Relaxed structures from a DFT study of a single Cu adatom on Cu(111) with Pt in a quarter of its top layer

They can include metastable forms and reference structures, such as a clean host or a free molecule. Learned potentials proposed many of the starting structures, and made any amorphous part.

A clean slab (Cu60Pt4), relaxed in r2SCAN+rVV10 with the first 32 atoms held:
64
Lattice="10.0709 0 0 5.0354 8.7217 0 0 0 21.7" pbc="T T F"
Cu 1.259 0.727 2
Cu 3.777 0.727 2
Cu 6.294 0.727 2
Cu 8.812 0.727 2
Cu 2.518 2.907 2
Cu 5.035 2.907 2
Cu 7.553 2.907 2
Cu 10.071 2.907 2
Cu 3.777 5.088 2
Cu 6.294 5.088 2
Cu 8.812 5.088 2
Cu 11.33 5.088 2
Cu 5.035 7.268 2
Cu 7.553 7.268 2
Cu 10.071 7.268 2
Cu 12.589 7.268 2
Cu 2.518 1.454 4.056
Cu 5.035 1.454 4.056
Cu 7.553 1.454 4.056
Cu 10.071 1.454 4.056
Cu 3.777 3.634 4.056
Cu 6.294 3.634 4.056
Cu 8.812 3.634 4.056
Cu 11.33 3.634 4.056
Cu 5.035 5.814 4.056
Cu 7.553 5.814 4.056
Cu 10.071 5.814 4.056
Cu 12.589 5.814 4.056
Cu 6.294 7.995 4.056
Cu 8.812 7.995 4.056
Cu 11.33 7.995 4.056
Cu 13.848 7.995 4.056
Cu 3.777 2.18 6.118
Cu 6.294 2.196 6.091
Cu 8.812 2.18 6.118
Cu 11.33 2.196 6.091
Cu 5.049 4.353 6.091
Cu 7.54 4.353 6.091
Cu 10.085 4.353 6.091
Cu 12.575 4.353 6.091
Cu 6.294 6.541 6.118
Cu 11.33 6.541 6.118
Cu 8.812 6.557 6.091
Cu 13.848 6.557 6.091
Cu 7.567 8.714 6.091
Cu 10.057 8.714 6.091
Cu 12.602 8.714 6.091
Cu 15.093 8.714 6.091
Pt 1.259 0.727 8.178
Cu 3.777 0.724 8.206
Pt 6.294 0.727 8.178
Cu 8.812 0.724 8.206
Cu 2.515 2.909 8.206
Cu 5.038 2.909 8.206
Cu 7.551 2.909 8.206
Cu 10.073 2.909 8.206
Pt 3.777 5.088 8.178
Cu 6.294 5.085 8.206
Pt 8.812 5.088 8.178
Cu 11.33 5.085 8.206
Cu 5.033 7.269 8.206
Cu 7.556 7.269 8.206
Cu 10.069 7.269 8.206
Cu 12.591 7.269 8.206

A clean slab (Cu60Pt4), relaxed in PBEsol with the first 32 atoms held:
64
Lattice="10.08 0 0 5.04 8.7295 0 0 0 21.7195" pbc="T T F"
Cu 1.26 0.727 2.002
Cu 3.78 0.727 2.002
Cu 6.3 0.727 2.002
Cu 8.82 0.727 2.002
Cu 2.52 2.91 2.002
Cu 5.04 2.91 2.002
Cu 7.56 2.91 2.002
Cu 10.08 2.91 2.002
Cu 3.78 5.092 2.002
Cu 6.3 5.092 2.002
Cu 8.82 5.092 2.002
Cu 11.34 5.092 2.002
Cu 5.04 7.275 2.002
Cu 7.56 7.275 2.002
Cu 10.08 7.275 2.002
Cu 12.6 7.275 2.002
Cu 2.52 1.455 4.059
Cu 5.04 1.455 4.059
Cu 7.56 1.455 4.059
Cu 10.08 1.455 4.059
Cu 3.78 3.637 4.059
Cu 6.3 3.637 4.059
Cu 8.82 3.637 4.059
Cu 11.34 3.637 4.059
Cu 5.04 5.82 4.059
Cu 7.56 5.82 4.059
Cu 10.08 5.82 4.059
Cu 12.6 5.82 4.059
Cu 6.3 8.002 4.059
Cu 8.82 8.002 4.059
Cu 11.34 8.002 4.059
Cu 13.86 8.002 4.059
Cu 3.78 2.182 6.122
Cu 6.3 2.198 6.095
Cu 8.82 2.182 6.122
Cu 11.34 2.198 6.095
Cu 5.053 4.357 6.095
Cu 7.547 4.357 6.095
Cu 10.093 4.357 6.095
Cu 12.587 4.357 6.095
Cu 6.3 6.547 6.122
Cu 11.34 6.547 6.122
Cu 8.82 6.562 6.095
Cu 13.86 6.562 6.095
Cu 7.573 8.722 6.095
Cu 10.067 8.722 6.095
Cu 12.613 8.722 6.095
Cu 15.107 8.722 6.095
Pt 1.26 0.727 8.177
Cu 3.78 0.725 8.207
Pt 6.3 0.727 8.177
Cu 8.82 0.725 8.207
Cu 2.518 2.911 8.207
Cu 5.042 2.911 8.207
Cu 7.558 2.911 8.207
Cu 10.082 2.911 8.207
Pt 3.78 5.092 8.177
Cu 6.3 5.089 8.207
Pt 8.82 5.092 8.177
Cu 11.34 5.089 8.207
Cu 5.038 7.276 8.207
Cu 7.562 7.276 8.207
Cu 10.078 7.276 8.207
Cu 12.602 7.276 8.207

A clean slab (Cu60Pt4), relaxed in RPBE with the first 32 atoms held:
64
Lattice="10.3891 0 0 5.1946 8.9972 0 0 0 22.3857" pbc="T T F"
Cu 1.299 0.75 2.063
Cu 3.896 0.75 2.063
Cu 6.493 0.75 2.063
Cu 9.091 0.75 2.063
Cu 2.597 2.999 2.063
Cu 5.194 2.999 2.063
Cu 7.792 2.999 2.063
Cu 10.389 2.999 2.063
Cu 3.896 5.248 2.063
Cu 6.493 5.248 2.063
Cu 9.091 5.248 2.063
Cu 11.688 5.248 2.063
Cu 5.195 7.498 2.063
Cu 7.792 7.498 2.063
Cu 10.389 7.498 2.063
Cu 12.986 7.498 2.063
Cu 2.597 1.5 4.184
Cu 5.195 1.5 4.184
Cu 7.792 1.5 4.184
Cu 10.389 1.5 4.184
Cu 3.896 3.749 4.184
Cu 6.493 3.749 4.184
Cu 9.091 3.749 4.184
Cu 11.688 3.749 4.184
Cu 5.195 5.998 4.184
Cu 7.792 5.998 4.184
Cu 10.389 5.998 4.184
Cu 12.986 5.998 4.184
Cu 6.493 8.248 4.184
Cu 9.091 8.248 4.184
Cu 11.688 8.248 4.184
Cu 14.285 8.248 4.184
Cu 3.896 2.249 6.303
Cu 9.091 2.249 6.303
Cu 6.493 2.265 6.28
Cu 11.688 2.265 6.28
Cu 5.208 4.491 6.28
Cu 7.779 4.491 6.28
Cu 10.402 4.491 6.28
Cu 12.973 4.491 6.28
Cu 6.493 6.748 6.303
Cu 11.688 6.748 6.303
Cu 9.091 6.763 6.28
Cu 14.285 6.763 6.28
Cu 7.805 8.99 6.28
Cu 10.376 8.99 6.28
Cu 13 8.99 6.28
Cu 15.571 8.99 6.28
Pt 1.299 0.75 8.404
Pt 6.493 0.75 8.404
Pt 3.896 5.248 8.404
Pt 9.091 5.248 8.404
Cu 3.896 0.748 8.454
Cu 9.091 0.748 8.454
Cu 2.595 3 8.454
Cu 5.196 3 8.454
Cu 7.79 3 8.454
Cu 10.391 3 8.454
Cu 6.493 5.246 8.454
Cu 11.688 5.246 8.454
Cu 5.193 7.499 8.454
Cu 7.794 7.499 8.454
Cu 10.387 7.499 8.454
Cu 12.988 7.499 8.454
